Relaxed surfaces of PtLiSc6I12 (R-3)

Miller indices refer to the conventional cell with roughly a = 14.8 Å, c = 10.2 Å. A slab's termination, or an adsorbate's site, needn't be the most stable one. Unless it was free, the lattice is the bulk crystal's, which may come from another functional.

A (11-20) slab (24 I, 2 Li, 2 Pt and 12 Sc atoms, net moment 2 μB), relaxed in r2SCAN+rVV10:
40
Lattice="9.2504 0 0 3.6778 9.4095 0 0 0 30.4922" pbc="T T F"
I 4.701 8.992 7.509
I 6.556 1.077 8.602
I 11.156 6.506 9.186
Sc 9.253 1.451 9.507
I 2.733 2.49 9.765
Sc 4.506 7.566 9.991
I 7.452 7.931 10.395
I 8.34 3.88 10.896
Sc 10.423 8.776 10.961
Li 1.847 4.696 11.481
Pt 3.685 9.398 11.581
I 4.637 5.492 12.025
Sc 2.523 0.642 12.057
I 5.478 1.422 12.635
Sc 8.421 1.914 13.11
I 10.19 6.895 13.213
Sc 3.675 7.825 13.6
I 1.85 2.87 13.8
I 6.438 8.292 14.467
I 7.436 4.292 14.883
I 8.279 0.413 15.609
I 3.704 5.822 16.025
I 4.614 1.835 16.692
Sc 6.467 6.289 16.892
I 9.202 7.219 17.279
Sc 7.293 2.791 17.382
I 10.236 3.283 17.857
Sc 3.941 4.063 18.435
I 5.505 8.622 18.468
Pt 6.457 4.716 18.912
Li 4.617 0.009 19.011
Sc 8.969 5.338 19.532
I 7.375 0.825 19.596
I 2.69 6.183 20.097
Sc 5.636 6.549 20.501
I 3.731 2.215 20.727
Sc 6.462 3.253 20.985
I 8.236 7.609 21.306
I 9.159 3.628 21.891
I 5.441 5.123 22.983

A (10-10) slab (36 I, 3 Li, 3 Pt and 18 Sc atoms, net moment 3 μB), relaxed in r2SCAN+rVV10:
60
Lattice="10.1027 0 0 0 14.9228 0 0 0 31.6153" pbc="T T F"
I 6.666 8.559 7.525
I 6.674 4.542 8.587
I 9.97 6.896 9.203
Sc 5.265 6.946 9.472
I 3.347 9.143 9.809
Sc 8.031 8.994 10.056
I 6.715 11.496 10.447
I 3.357 5.184 10.808
Sc 8.071 5.459 10.932
Li 1.641 7.468 11.471
Pt 6.654 7.474 11.587
I 3.335 1.05 11.797
Sc 5.216 9.597 12.089
I 9.998 9.757 12.099
I 6.711 3.391 12.555
I 3.352 11.997 12.824
Sc 5.194 5.899 13.037
I 10.007 5.719 13.092
I 6.738 14.338 13.484
Sc 8.185 7.993 13.637
I 3.376 8.035 13.795
Sc 1.975 14.456 13.81
I 0.042 1.694 14.117
Sc 4.859 1.529 14.243
I 6.666 10.408 14.525
I 3.406 4.042 14.75
I 0.07 12.673 15.112
Sc 4.896 12.851 15.199
I 6.755 6.341 15.579
Pt 3.368 0 15.808
Li 8.419 0 15.808
I 10.083 8.582 16.036
Sc 1.839 2.072 16.416
I 6.665 2.25 16.503
I 3.329 10.881 16.865
I 0.069 4.514 17.09
Sc 1.876 13.394 17.372
I 6.693 13.228 17.498
Sc 4.76 0.467 17.806
I 3.36 6.887 17.82
Sc 8.653 6.93 17.979
I 10.1 0.585 18.131
I 6.83 9.204 18.523
Sc 1.541 9.024 18.578
I 3.383 2.926 18.792
I 0.024 11.532 19.061
I 6.84 5.166 19.517
Sc 1.519 5.326 19.526
I 3.4 13.872 19.818
Pt 0.081 7.448 20.028
Li 5.094 7.455 20.144
Sc 8.766 9.464 20.684
I 3.378 9.738 20.807
I 0.02 3.427 21.168
Sc 8.807 5.929 21.56
I 3.388 5.78 21.806
Sc 1.47 7.977 22.143
I 6.867 8.027 22.412
I 0.061 10.38 23.028
I 0.069 6.364 24.09

A (10-11) slab (48 I, 4 Li, 4 Pt and 24 Sc atoms, net moment 3.9 μB), relaxed in r2SCAN+rVV10:
80
Lattice="9.2504 0 0 -3.6778 17.6416 0 0 0 30.8186" pbc="T T F"
I 0.951 1.621 7.708
I 3.722 10.427 7.778
Li 7.605 2.256 7.882
I 2.84 17.491 8.313
I 0.079 8.641 8.379
I 5.44 6.938 8.947
I -0.99 15.791 8.925
Sc 2.791 8.042 9.101
Sc 5.608 16.794 9.125
I 1.817 5.182 9.602
I 4.592 14.042 9.563
I 7.38 3.521 10.211
I 0.918 12.296 10.191
Sc 0.842 2.381 10.641
Sc 3.559 11.222 10.563
I 3.768 1.726 10.778
I 6.538 10.546 10.79
Sc 0.245 9.656 11.115
Sc 6.741 0.8 11.204
Pt 9.232 0.042 11.456
Pt 2.757 8.861 11.467
Sc 5.28 8.04 11.654
Sc -1.192 16.848 11.663
I 1.802 15.946 12.015
I -0.991 7.139 12.056
Sc 1.927 6.483 12.265
Sc 4.743 15.298 12.257
I -1.844 14.175 12.638
I 4.601 5.367 12.657
I 0.947 3.662 13.24
I 3.755 12.487 13.205
Sc -0.014 0.867 13.863
I 6.487 1.898 13.942
Sc 2.752 9.723 13.86
I 0.014 10.708 13.944
I 2.745 0.126 14.442
I 5.508 8.956 14.437
I 1.833 7.208 15.069
I 4.625 16.011 15.069
Li 4.618 6.33 15.412
Li -1.831 15.114 15.406
I 7.412 5.433 15.75
I 0.954 14.236 15.75
I 3.719 3.676 16.377
I 6.528 12.488 16.382
I -0.023 1.904 16.876
I 2.772 10.735 16.874
Sc 6.479 2.936 16.955
Sc 0.034 11.72 16.959
I 5.517 0.14 17.579
I -0.969 8.956 17.614
I 4.631 7.269 18.18
I -1.814 16.076 18.161
Sc 7.294 6.145 18.561
Sc 0.859 14.961 18.554
I 0.984 5.497 18.803
I 3.777 14.305 18.763
Sc 3.979 4.595 19.155
Sc -2.494 13.403 19.165
Pt 6.483 3.76 19.362
Pt 0.029 12.582 19.352
Sc -0.277 3.002 19.615
Sc 2.541 11.788 19.704
I 2.696 2.076 20.04
I 5.499 10.897 20.028
Sc 5.622 1.421 20.177
Sc -0.773 10.221 20.256
I 8.335 0.281 20.607
I 1.868 9.148 20.628
I 0.969 16.261 21.217
I 7.444 7.402 21.256
Sc 6.428 4.65 21.693
Sc -0.005 13.402 21.717
I 3.776 5.652 21.893
I -2.654 14.506 21.871
I 2.707 12.803 22.44
I -0.054 3.953 22.506
Li 8.109 1.546 22.936
I -0.936 11.017 23.041
I 5.513 2.181 23.11

A (21-31) slab (36 I, 3 Li, 3 Pt and 18 Sc atoms, net moment 2.9 μB), relaxed in r2SCAN+rVV10 with the first 31 atoms held:
60
Lattice="9.2504 0 0 -0.8915 15.965 0 0 0 30.496" pbc="T T F"
I 7.385 13.699 11.848
I 1.883 15.576 12.118
I 6.52 1.397 12.567
Sc 0.027 0.435 12.677
I 0.942 3.207 12.92
Li 7.411 4.159 13.049
I 4.631 5.111 13.178
Sc 5.545 7.884 13.422
I 8.303 6.922 13.531
I 2.798 8.708 13.98
I 6.547 10.585 14.251
I 0.936 12.39 14.563
Sc 7.504 13.549 14.764
I 4.576 14.166 14.936
Sc 1.593 15.191 15.077
Pt 0 0 15.248
Sc 6.766 0.774 15.419
I 3.783 1.799 15.56
Sc 0.855 2.416 15.732
I 7.422 3.575 15.933
I 1.812 5.38 16.245
I 5.561 7.257 16.516
I 0.056 9.043 16.965
Sc 2.813 8.081 17.074
I 3.728 10.854 17.318
Li 0.947 11.806 17.447
I 7.417 12.758 17.576
Sc 8.332 15.53 17.819
I 1.839 14.568 17.929
I 6.475 0.39 18.378
I 0.974 2.266 18.648
I 4.592 6.132 7.557
I 8.266 7.911 7.802
I 2.87 9.748 8.155
Sc 5.579 8.777 8.421
I 6.529 11.509 8.501
I 7.349 4.677 10.185
Sc 4.752 5.998 10.4
I 1.822 6.516 10.572
Sc 8.104 7.521 10.656
Pt 5.566 8.368 10.921
Sc 3.019 9.238 10.99
I 0.088 10.119 11.193
Sc 6.354 10.836 11.308
I 3.718 11.954 11.543
I 4.646 3.981 18.952
Sc 1.943 5.208 19.15
I 8.259 5.834 19.349
Sc 5.292 6.82 19.459
Pt 2.805 7.59 19.601
Sc 0.322 8.438 19.826
I 6.559 9.443 19.968
Sc 3.61 9.955 20.093
I 1.019 11.293 20.338
Li 4.412 3.922 21.605
I 1.825 4.4 22.082
Sc 2.775 7.259 22.113
I 5.538 6.191 22.431
I 0.091 8.026 22.731
I 3.814 9.837 22.982

A (31-42) slab (48 I, 4 Li, 4 Pt and 24 Sc atoms, net moment 3.9 μB), relaxed in r2SCAN+rVV10 with the first 40 atoms held:
80
Lattice="9.2504 0 0 1.8947 24.0175 0 0 0 29.6808" pbc="T T F"
Sc 2.759 8.366 13.063
I 1.844 5.596 13.332
I 5.517 7.44 13.347
Sc 4.718 14.181 13.345
I 11.134 24.011 13.296
I 3.734 1.832 13.411
I 7.406 3.676 13.426
Li 4.625 4.636 13.379
I 3.76 11.173 13.384
I 7.401 13.005 13.36
I 1.789 14.819 13.402
Sc 8.057 15.852 13.352
Pt 5.573 16.645 13.379
Sc 3.088 17.437 13.405
I 9.356 18.471 13.356
Sc 6.427 19.108 13.412
I 3.745 20.285 13.398
I 7.385 22.116 13.374
I 9.262 9.278 13.461
Sc 6.491 0.906 13.695
Sc 5.545 16.688 15.986
I 2.775 8.316 16.22
Sc 8.949 0.157 16.276
Pt 6.464 0.95 16.302
Sc 3.98 1.742 16.328
I 0.997 2.775 16.279
Sc 7.319 3.413 16.335
I 4.636 4.59 16.321
I 8.276 6.421 16.297
I 6.52 10.154 16.334
I 10.192 11.999 16.349
Li 7.411 12.958 16.302
I 4.631 13.918 16.255
I 8.303 15.762 16.27
I 6.547 19.495 16.307
I 10.187 21.327 16.283
Sc 7.504 22.503 16.269
I 4.576 23.141 16.325
I 2.798 17.601 16.384
Sc 9.278 9.229 16.618
I 5.49 7.391 7.536
I 9.345 9.261 7.546
I 1.819 5.607 7.621
I 3.756 11.059 7.558
Sc 2.807 8.367 7.985
Sc 1.976 5.985 10.442
Sc 5.332 7.522 10.412
Sc 9.489 9.279 10.424
Sc 3.58 10.924 10.439
I 4.62 13.823 10.43
I 8.269 15.691 10.432
I 4.568 4.641 10.466
I 8.298 6.52 10.509
Pt 2.791 8.41 10.517
I 6.56 10.17 10.469
I 10.188 12.045 10.474
I 2.893 17.484 10.47
I 6.539 19.369 10.507
Sc 5.616 16.673 10.83
Sc 6.406 1.004 18.819
Li 9.984 21.694 18.91
I 1.86 5.525 19.217
Sc 8.405 6.768 19.187
Sc 2.504 8.415 19.19
Pt 9.268 9.196 19.191
I 3.773 11.087 19.213
Sc 10.073 11.615 19.237
I 7.483 12.976 19.24
I 9.183 0.083 19.339
I 3.745 1.868 19.306
I 7.437 3.76 19.299
I 5.474 7.425 19.268
Sc 6.788 10.074 19.256
I 7.388 22.214 19.303
Sc 9.239 9.332 21.718
Li 1.621 5.974 21.828
I 1.028 12.027 22.101
I 8.289 6.519 22.224
I 2.755 8.346 22.23
I 6.557 10.203 22.189

A (3-1-21) slab (36 I, 3 Li, 3 Pt and 18 Sc atoms, net moment 2.9 μB), relaxed in r2SCAN+rVV10 with the first 37 atoms held:
60
Lattice="9.2504 0 0 0.8915 15.965 0 0 0 31.2708" pbc="T T F"
I 4.652 9.852 11.848
Sc 2.484 0.295 11.974
I 1.85 6.871 12.295
Sc 0.919 13.595 12.327
I 8.308 3.73 12.577
I 5.467 0.756 12.9
I 3.667 13.598 13.322
Li 1.839 4.159 13.437
Sc 4.533 7.358 13.367
Sc 8.396 0.961 13.507
I 0.903 10.686 13.551
I 7.461 7.563 13.973
I 4.62 4.589 14.296
Sc 3.651 10.688 14.547
I 1.828 1.447 14.578
Sc 1.193 8.024 14.899
I 9.168 14.431 15.026
I 6.408 11.321 15.28
Pt 3.678 8.319 15.635
I 0.948 5.317 15.991
I 7.438 2.206 16.245
Sc 6.162 8.613 16.371
Sc 3.705 5.949 16.724
I 5.528 15.19 16.693
I 2.736 12.049 16.975
I 9.145 9.074 17.298
I 6.453 5.952 17.72
Li 5.517 12.478 17.834
Sc 8.21 15.677 17.764
I 3.689 3.039 17.948
Sc 2.823 9.279 17.904
I 1.889 15.881 18.371
I 8.298 12.907 18.694
Sc 6.437 3.042 18.944
I 5.506 9.766 18.975
Sc 3.98 0.378 19.297
I 2.704 6.785 19.423
I 0.974 1.499 7.517
I 8.341 14.437 7.754
Sc 1.712 15.028 9.023
I 6.532 2.31 9.163
Li 8.526 12.248 9.275
I 4.661 15.158 9.52
I 1.899 12.174 9.792
Sc 9.218 2.234 10.191
Sc 7.644 15.679 10.472
I 2.705 3.037 10.855
Pt 10.131 15.906 11.262
I 7.381 12.914 11.582
I 9.166 3.649 19.678
Pt 6.494 0.702 20.003
I 4.695 13.608 20.402
Sc 9.033 1.014 20.857
Sc 7.441 14.394 21.124
I 5.499 4.356 21.401
I 2.736 1.436 21.734
I 0.87 14.293 22.067
Sc 5.742 1.649 22.271
I 8.3 2.155 23.441
I 6.393 15.128 23.73

A (4-3-11) slab (48 I, 4 Li, 4 Pt and 24 Sc atoms, net moment 3.9 μB), relaxed in r2SCAN+rVV10 with the first 47 atoms held:
80
Lattice="10.9358 0 0 3.9596 17.5805 0 0 0 31.9176" pbc="T T F"
Sc 9.436 2.043 12.394
Sc 1.324 4.486 12.402
Sc 8.803 5.629 12.433
Li 2.357 0.437 12.581
Sc 10.806 12.825 12.729
Sc 7.349 13.968 12.759
Sc 10.174 16.411 12.767
I 0.759 2.271 14.235
I 3.861 4.914 14.233
I 7.09 7.601 14.206
I 12.599 17.168 14.212
I 4.718 0.837 14.289
I 7.805 3.646 14.334
I 11.035 6.333 14.307
I 3.201 8.976 14.305
I 10.177 10.41 14.25
I 6.256 11.659 14.328
I 13.283 13.1 14.268
Pt 9.427 14.414 14.27
I 5.572 15.728 14.272
Sc 8.681 12.417 15.772
Sc 11.506 14.859 15.78
Sc 8.049 16.003 15.811
Li 12.539 10.81 15.959
Sc 6.092 5.618 16.107
Sc 2.635 6.761 16.137
Sc 5.46 9.204 16.145
I 2.376 0.394 17.584
I 5.463 3.203 17.628
I 8.57 5.893 17.646
Pt 4.714 7.207 17.648
I 11.794 8.521 17.65
I 7.885 9.962 17.59
I 10.94 12.645 17.613
I 14.042 15.287 17.611
I 9.423 1.769 17.683
I 1.542 4.452 17.706
I 3.964 11.211 17.667
I 7.051 14.019 17.712
I 10.28 16.707 17.685
Sc 3.968 5.21 19.15
Sc 6.792 7.653 19.158
Sc 3.335 8.796 19.189
Li 7.825 3.603 19.337
Sc 0.746 1.997 19.523
Sc 5.338 15.991 19.485
Sc 12.817 17.135 19.515
I 9.293 1.725 7.537
I 1.56 4.432 7.481
I 8.641 5.802 7.525
Sc 11.452 2.49 9.324
Sc 8.13 3.645 9.364
Sc 10.884 5.964 9.393
I 10.936 0.028 10.836
I 3.047 2.652 10.822
I 2.348 6.705 10.806
I 6.999 1.285 10.925
Pt 10.153 4.023 10.922
I 6.341 5.296 10.869
I 9.455 8.003 10.864
I 8.578 12.114 10.941
I 11.765 14.777 10.884
I 7.844 16.144 10.91
I 3.209 2.743 21.004
I 6.297 5.476 21.013
I 2.379 6.846 21.044
I 5.569 9.499 21.005
Pt 3.996 17.574 20.983
I 7.1 1.374 21.095
I 10.177 4.028 21.086
I 4.699 13.508 21.088
I 11.805 14.83 21.092
I 7.902 16.287 21.075
Sc 2.031 0.457 22.489
Sc 9.649 1.542 22.525
Li 6.77 14.364 22.54
Sc 14.146 15.678 22.489
I 0.864 2.263 24.394
I 5.543 15.784 24.447
I 12.599 17.159 24.442

A (13-41) slab (48 I, 4 Li, 4 Pt and 24 Sc atoms, net moment 3.9 μB), relaxed in r2SCAN+rVV10 with the first 55 atoms held:
80
Lattice="10.9358 0 0 3.9596 17.5805 0 0 0 32.9284" pbc="T T F"
Sc 5.46 9.639 11.971
I 6.226 3.506 12.177
I 11.794 8.046 12.408
Sc 10.806 14.582 12.568
Sc 6.792 6.331 12.706
I 6.256 12.607 12.695
I 11.804 17.311 12.876
Li 12.539 10.81 13.086
I 2.337 4.309 13.296
I 7.885 9.014 13.477
Sc 7.349 15.29 13.466
Sc 3.335 7.039 13.605
I 13.283 13.575 13.764
I 3.955 0.534 13.996
I 9.329 5.198 14.206
Sc 8.681 11.982 14.202
I 3.964 9.753 14.487
Pt 9.427 14.414 14.775
I 10.931 1.494 15.063
I 5.567 6.049 15.344
Sc 10.174 16.846 15.349
I 10.94 10.713 15.555
I 5.572 15.253 15.786
Sc 11.56 4.208 15.946
I 7.01 2.233 16.073
Sc 11.506 13.538 16.084
I 1.622 6.938 16.254
Li 2.357 0.437 16.464
I 7.051 11.516 16.674
Sc 8.103 4.916 16.844
I 12.599 16.221 16.855
Sc 8.049 14.246 16.983
I 3.102 3.201 17.142
I 8.669 7.741 17.374
Sc 9.436 1.608 17.58
I 3.107 12.405 17.584
I 8.678 16.96 17.865
Pt 10.182 4.04 18.153
I 4.709 8.701 18.441
Sc 10.928 6.472 18.727
I 10.28 13.256 18.722
I 0.759 0.339 18.933
I 6.326 4.879 19.164
Sc 5.338 11.415 19.324
Sc 1.324 3.164 19.462
I 11.724 9.44 19.451
I 6.336 14.145 19.632
Li 7.071 7.644 19.842
I 7.805 1.143 20.052
I 2.417 5.847 20.233
Sc 12.817 12.123 20.222
Sc 8.803 3.872 20.361
I 7.815 10.408 20.52
I 13.383 14.948 20.752
Sc 3.214 8.815 20.958
I 3.859 8.287 7.5
I 5.473 4.615 8.307
Sc 6.024 7.338 9.228
I 1.57 5.356 9.423
I 6.988 10.042 9.518
Sc 2.671 7.959 10.093
I 8.516 6.396 10.35
I 3.116 10.841 10.592
Sc 4.046 4.776 10.799
I 8.587 15.534 10.881
Pt 4.712 7.187 11.44
I 10.206 11.882 11.656
I 9.398 6.569 21.279
Pt 3.94 11.256 21.488
I 11.02 2.911 22.06
Sc 4.699 13.598 22.079
I 5.542 7.557 22.351
I 10.991 12.066 22.648
Sc 5.974 10.42 22.792
Li 12.089 14.462 23.046
I 12.55 8.394 23.41
I 7.084 13.053 23.576
Sc 2.655 11.03 23.676
I 3.193 13.874 24.673
I 4.787 10.168 25.439
